Relaxed structures: F-43m TmNiSb(100) on Pm-3m BaSnO3(100)

4 cells of TmNiSb(100) on 5 of BaSnO3(100), with [01-1] along [012]; the film is strained by +4.6% and +4.6% in the plane and −1.9% along its normal. The learned potential PET-MAD placed the film on the substrate, for up to three pairs of terminations. DFT then relaxed up to 6 Å on each side of the interface, with the rest of the substrate held and the rest of the film rigid, and the same atoms of each slab alone.

The interface (25 Ba, 32 Ni, 75 O, 32 Sb, 25 Sn and 32 Tm atoms), relaxed in r2SCAN+rVV10:
221
Lattice="4.1233 8.2465 0 -8.2465 4.1233 0 0 0 57.6" pbc="T T F"
O -2.065 2.06 6.543
O -6.188 6.183 6.543
O -2.065 6.183 6.543
O 2.059 6.183 6.543
O -2.065 10.307 6.543
Ba -8.245 4.122 6.667
Ba -4.122 4.122 6.667
Ba 0.001 4.122 6.667
Ba -4.122 8.245 6.667
Ba 0.001 8.245 6.667
Sn -2.063 2.059 8.582
O 0 2.06 8.604
O -6.184 4.122 8.604
O -2.061 4.122 8.604
Sn -6.186 6.183 8.582
O -4.123 6.183 8.604
Sn -2.063 6.183 8.582
O 0 6.183 8.604
Sn 2.061 6.183 8.582
O -6.184 8.245 8.604
O -2.061 8.245 8.604
O 2.062 8.245 8.604
O -4.123 10.307 8.604
Sn -2.063 10.306 8.582
O 0 10.307 8.604
O -2.063 2.062 10.653
Ba -4.126 4.12 10.682
Ba -0.003 4.12 10.682
O -6.186 6.185 10.653
O -2.063 6.185 10.653
O 2.061 6.185 10.653
Ba -4.126 8.244 10.682
Ba -0.002 8.244 10.682
Ba 4.121 8.244 10.682
O -2.063 10.309 10.653
O -4.123 2.062 12.716
Sn -2.062 2.062 12.716
O 0 2.062 12.716
O -6.185 4.123 12.716
O -2.062 4.123 12.716
O 2.062 4.123 12.716
Sn -6.185 6.185 12.716
O -4.123 6.185 12.716
Sn -2.062 6.185 12.716
O 0 6.185 12.716
Sn 2.062 6.185 12.716
O -2.062 8.247 12.716
O 2.062 8.246 12.716
O -4.123 10.308 12.716
Sn -2.062 10.308 12.716
Ba 0 0 14.778
O -2.062 2.062 14.778
Ba -4.123 4.123 14.778
Ba 0 4.123 14.778
O -6.185 6.185 14.778
O -2.062 6.185 14.778
O 2.062 6.185 14.778
Ba -4.123 8.246 14.778
Ba 0 8.246 14.778
O -2.062 10.308 14.778
O -4.123 2.062 16.84
Sn -2.062 2.062 16.84
O 0 2.062 16.84
O -6.185 4.123 16.84
O -2.062 4.123 16.84
O 2.062 4.123 16.84
Sn -6.185 6.185 16.84
O -4.123 6.185 16.84
Sn -2.062 6.185 16.84
O 0 6.185 16.84
Sn 2.062 6.185 16.84
O -2.062 8.247 16.84
O 2.062 8.246 16.84
O -4.123 10.308 16.84
Sn -2.062 10.308 16.84
Ba 0 0 18.901
O -2.062 2.062 18.901
Ba -4.123 4.123 18.901
Ba 0 4.123 18.901
O -6.185 6.185 18.901
O -2.062 6.185 18.901
O 2.062 6.185 18.901
Ba -4.123 8.246 18.901
Ba 0 8.246 18.901
O -2.062 10.308 18.901
O -4.119 6.208 20.913
O -4.129 10.284 20.914
O 0.005 2.044 21.015
O -4.129 2.078 21.015
Sn -2.062 2.061 20.975
O -6.185 4.122 20.951
O -2.051 4.106 20.964
O 2.027 4.122 20.989
Sn -6.176 6.186 20.96
Sn -2.063 6.18 20.979
O -0.001 6.184 21.001
Sn 2.062 6.188 20.98
O -2.028 8.247 20.988
O 2.049 8.262 20.964
Sn -2.071 10.305 20.96
Ba -4.132 4.132 22.944
Ba -4.116 12.358 22.943
Ba 0.012 4.143 23.007
O -6.017 6.162 23.022
Ba -4.123 8.245 22.967
Ba -0.016 8.224 23.008
O -2.231 10.326 23.023
O -2.062 2.06 23.104
O -2.148 6.112 23.065
O 2.145 6.256 23.065
O -0.08 1.977 24.847
O -4.046 2.142 24.844
O -6.188 4.121 24.769
O -6.151 8.098 24.846
O -2.097 8.391 24.851
O -0.003 6.183 24.973
Sn -6.356 6.098 25.072
Sn -1.893 10.392 25.075
Sn -2.064 2.057 25.188
Sn 1.979 5.936 25.27
Sn -1.985 6.427 25.273
O -1.833 3.708 26.296
O 1.826 8.651 26.294
O -4.847 6.014 26.391
O -3.411 10.471 26.387
Ni -3.385 4.785 26.518
Ni 3.378 7.579 26.51
Tm -1.029 4.051 28.247
Tm 1.014 8.292 28.242
Sb 0.093 1.023 28.408
Sb -4.236 3.075 28.404
Tm -5.175 6.243 28.422
Tm -3.094 10.221 28.419
Sb 1.97 5.128 28.455
Sb -1.989 7.214 28.456
Ni -2.072 2.045 29.85
Ni -6.195 4.106 29.951
Ni -0.01 6.169 29.963
Ni -4.133 8.23 30.029
Sb -1.033 4.11 31.432
Sb 1.012 8.226 31.43
Tm -0.032 1.007 31.464
Tm -4.113 3.081 31.463
Tm 2.05 5.145 31.485
Sb -5.17 6.168 31.501
Tm -2.072 7.19 31.485
Sb -3.097 10.291 31.5
Ni 1.02 3.075 32.999
Ni -3.103 5.137 32.999
Ni 3.082 7.198 32.999
Ni -1.042 9.26 32.999
Sb -0.011 1.014 34.528
Sb -4.134 3.075 34.528
Tm -1.042 4.106 34.528
Sb 2.051 5.137 34.528
Tm -5.165 6.168 34.528
Sb -2.072 7.198 34.528
Tm 1.02 8.229 34.528
Tm -3.103 10.291 34.528
Ni -2.072 2.044 36.057
Ni -6.196 4.106 36.057
Ni -0.011 6.168 36.057
Ni -4.134 8.229 36.057
Tm -0.011 1.014 37.587
Tm -4.134 3.075 37.587
Sb -1.042 4.106 37.587
Tm 2.051 5.137 37.587
Sb -5.165 6.168 37.587
Tm -2.072 7.198 37.587
Sb 1.02 8.229 37.587
Sb -3.103 10.291 37.587
Ni 1.02 3.075 39.115
Ni -3.103 5.137 39.115
Ni 3.082 7.198 39.115
Ni -1.042 9.26 39.115
Sb -0.011 1.014 40.645
Sb -4.134 3.075 40.645
Tm -1.042 4.106 40.645
Sb 2.051 5.137 40.645
Tm -5.165 6.168 40.645
Sb -2.072 7.198 40.645
Tm 1.02 8.229 40.645
Tm -3.103 10.291 40.645
Ni -2.072 2.044 42.174
Ni -6.196 4.106 42.174
Ni -0.011 6.168 42.174
Ni -4.134 8.229 42.174
Tm -0.011 1.014 43.703
Tm -4.134 3.075 43.703
Sb -1.042 4.106 43.703
Tm 2.051 5.137 43.703
Sb -5.165 6.168 43.703
Tm -2.072 7.198 43.703
Sb 1.02 8.229 43.703
Sb -3.103 10.291 43.703
Ni 1.02 3.075 45.232
Ni -3.103 5.137 45.232
Ni 3.082 7.198 45.232
Ni -1.042 9.26 45.232
Sb -0.011 1.003 46.798
Sb -4.127 3.086 46.797
Tm -1.032 4.102 46.803
Sb 2.058 5.147 46.797
Tm -5.17 6.174 46.803
Sb -2.073 7.188 46.798
Tm 1.015 8.236 46.803
Tm -3.093 10.287 46.803
Ni -2.069 2.048 48.343
Ni -6.194 4.109 48.341
Ni -0.009 6.171 48.341
Ni -4.131 8.233 48.343
Tm -0.05 0.93 49.878
Tm -4.084 3.17 49.875
Sb -1.03 4.109 49.949
Tm 2.101 5.232 49.875
Tm -2.112 7.115 49.878
Sb -3.091 10.294 49.949
Sb -5.166 6.176 49.951
Sb 1.018 8.238 49.951
Ni 1.021 3.079 50.917
Ni -1.041 9.264 50.917

The strained slab of F-43m TmNiSb(100) alone (32 Ni, 32 Sb and 32 Tm atoms), relaxed in r2SCAN+rVV10:
96
Lattice="4.1233 8.2465 0 -8.2465 4.1233 0 0 0 38.4" pbc="T T F"
Ni -3.109 5.122 7.603
Ni 3.076 7.184 7.603
Sb -0.007 1.019 8.439
Sb -4.15 3.042 8.439
Sb 2.035 5.103 8.439
Sb -2.069 7.204 8.439
Tm -0.974 4.055 8.548
Tm -5.245 6.191 8.548
Tm 0.939 8.253 8.548
Tm -3.036 10.24 8.548
Ni -2.078 2.03 10.067
Ni -6.201 4.092 10.067
Ni -0.016 6.154 10.067
Ni -4.14 8.215 10.067
Tm -0.022 0.988 11.543
Tm -4.134 3.073 11.543
Tm 2.051 5.134 11.543
Tm -2.084 7.173 11.543
Sb -1.041 4.089 11.563
Sb -5.176 6.157 11.563
Sb 1.009 8.218 11.563
Sb -3.102 10.274 11.563
Ni 1.016 3.061 13.082
Ni -3.108 5.123 13.082
Ni 3.077 7.184 13.082
Ni -1.046 9.246 13.082
Sb -0.015 0.999 14.611
Sb -4.138 3.061 14.611
Tm -1.046 4.092 14.611
Sb 2.046 5.123 14.611
Tm -5.169 6.153 14.611
Sb -2.077 7.184 14.611
Tm 1.016 8.215 14.611
Tm -3.108 10.277 14.611
Ni -2.077 2.03 16.14
Ni -6.2 4.092 16.14
Ni -0.015 6.153 16.14
Ni -4.138 8.215 16.14
Tm -0.015 0.999 17.669
Tm -4.138 3.061 17.669
Sb -1.046 4.092 17.669
Tm 2.046 5.123 17.669
Sb -5.169 6.153 17.669
Tm -2.077 7.184 17.669
Sb 1.016 8.215 17.669
Sb -3.108 10.277 17.669
Ni 1.016 3.061 19.198
Ni -3.108 5.123 19.198
Ni 3.077 7.184 19.198
Ni -1.046 9.246 19.198
Sb -0.015 0.999 20.727
Sb -4.138 3.061 20.727
Tm -1.046 4.092 20.727
Sb 2.046 5.123 20.727
Tm -5.169 6.153 20.727
Sb -2.077 7.184 20.727
Tm 1.016 8.215 20.727
Tm -3.108 10.277 20.727
Ni -2.077 2.03 22.256
Ni -6.2 4.092 22.256
Ni -0.015 6.153 22.256
Ni -4.138 8.215 22.256
Tm -0.015 0.999 23.785
Tm -4.138 3.061 23.785
Sb -1.046 4.092 23.785
Tm 2.046 5.123 23.785
Sb -5.169 6.153 23.785
Tm -2.077 7.184 23.785
Sb 1.016 8.215 23.785
Sb -3.108 10.277 23.785
Ni 1.016 3.061 25.314
Ni -3.108 5.123 25.314
Ni 3.077 7.184 25.314
Ni -1.046 9.246 25.314
Sb -0.015 0.989 26.88
Sb -4.131 3.072 26.879
Tm -1.036 4.088 26.886
Sb 2.054 5.133 26.879
Tm -5.174 6.16 26.885
Sb -2.077 7.174 26.88
Tm 1.011 8.222 26.885
Tm -3.098 10.273 26.886
Ni -2.073 2.034 28.425
Ni -6.198 4.095 28.423
Ni -0.013 6.156 28.423
Ni -4.135 8.219 28.425
Tm -0.055 0.916 29.96
Tm -4.088 3.156 29.957
Sb -1.034 4.095 30.032
Tm 2.097 5.218 29.957
Sb -5.171 6.162 30.033
Tm -2.116 7.101 29.96
Sb 1.014 8.223 30.033
Sb -3.096 10.28 30.032
Ni 1.016 3.065 30.999
Ni -1.045 9.25 30.999
